Relaxed point defects in Co4Ni15Ge (P4/mmm)

Each is one defect in a periodic cell, named by the atoms that it adds and removes. Nearby atoms may have rearranged, and its site needn't be the most stable one. Unless it was free, the lattice is the bulk crystal's, which may come from another functional.

One interstitial Ne atom (Co20Ge5NeNi75, net moment 88.8 μB), relaxed in r2SCAN with the lattice free:
101
Lattice="6.9958 -3.4889 0.0018 10.5267 3.5549 0.0015 21.0567 7.1074 17.7563" pbc="T T T"
Ni 5.289 -1.734 0.028
Ni 8.786 -1.717 0.026
Ge 0.032 0.008 0.014
Ge 3.534 0.019 0.03
Ge 7.049 0.031 0.026
Ge 10.544 0.051 0.027
Ge 14.058 0.061 0.03
Ni 5.301 1.788 0.034
Ni 8.806 1.8 0.026
Ni 12.301 1.811 0.031
Ni 10.538 -1.709 1.817
Ni 5.292 0.025 1.817
Ni 8.796 0.041 1.819
Ni 12.3 0.056 1.819
Ni 15.808 0.067 1.823
Ni 7.054 1.79 1.818
Ni 10.552 1.81 1.82
Ni 14.059 1.817 1.818
Ni 17.564 1.827 1.821
Ni 12.308 3.57 1.819
Ni 5.299 1.784 3.546
Co 14.058 3.582 3.547
Co 7.046 0.024 3.551
Co 10.549 0.056 3.554
Co 14.054 0.057 3.553
Ni 8.806 1.8 3.557
Ni 12.305 1.816 3.553
Ni 15.809 1.821 3.557
Ni 19.313 1.838 3.559
Co 10.558 3.563 3.58
Ni 12.303 0.046 5.294
Ni 15.795 0.066 5.317
Ni 7.048 1.772 5.297
Ni 10.558 1.799 5.315
Ni 14.051 1.823 5.29
Ni 17.557 1.835 5.314
Ni 21.071 1.856 5.3
Ni 12.317 3.569 5.304
Ni 15.802 3.59 5.289
Ni 19.328 3.597 5.314
Co 14.019 0.034 7.035
Ni 12.336 1.794 7.041
Ni 19.337 1.843 7.021
Ni 15.761 1.865 7.006
Co 14.064 3.589 7.042
Ni 15.816 5.336 7.038
Ni 19.316 5.334 7.025
Co 10.582 3.56 7.073
Co 17.537 3.595 7.05
Co 21.114 3.615 7.057
Ni 26.274 3.666 8.62
Ni 17.521 1.89 8.699
Ni 12.43 3.571 8.698
Ni 19.334 3.562 8.673
Ni 14.043 1.794 8.812
Ni 21.091 1.888 8.824
Ni 15.745 3.57 8.819
Ni 22.856 3.604 8.844
Ni 17.555 5.294 8.812
Ni 21.115 5.355 8.778
Ni 22.803 1.848 10.647
Ni 19.518 2.182 10.65
Co 17.268 3.354 10.608
Co 24.627 3.46 10.63
Co 14.035 3.625 10.629
Co 21.185 3.746 10.624
Ni 22.979 5.284 10.648
Co 19.973 6.483 10.615
Ne 28.702 4.029 10.672
Ni 19.007 4.668 10.666
Ni 26.16 5.309 10.659
Ni 22.857 3.596 12.433
Ni 21.097 1.879 12.459
Ni 17.55 5.299 12.478
Ni 21.112 5.345 12.487
Ni 24.577 5.343 12.473
Ni 26.281 7.128 12.45
Ni 19.344 3.557 12.63
Ni 26.289 3.663 12.64
Ni 28.061 5.47 12.586
Ni 22.973 7.116 12.593
Co 21.112 3.601 14.245
Ni 22.847 5.347 14.249
Co 21.115 7.112 14.212
Ni 26.349 8.889 14.246
Co 24.546 3.595 14.251
Ni 19.336 5.351 14.267
Ni 26.317 5.404 14.284
Ni 29.856 5.378 14.277
Co 24.614 7.132 14.256
Co 28.071 7.157 14.255
Ni 26.335 3.621 15.982
Ni 21.087 5.36 15.985
Ni 24.584 5.367 16.003
Ni 28.094 5.383 15.988
Ni 31.599 5.4 16.002
Ni 22.845 7.116 15.993
Ni 26.342 7.141 16.015
Ni 29.856 7.15 15.984
Ni 33.356 7.156 16.004
Ni 28.107 8.896 15.999
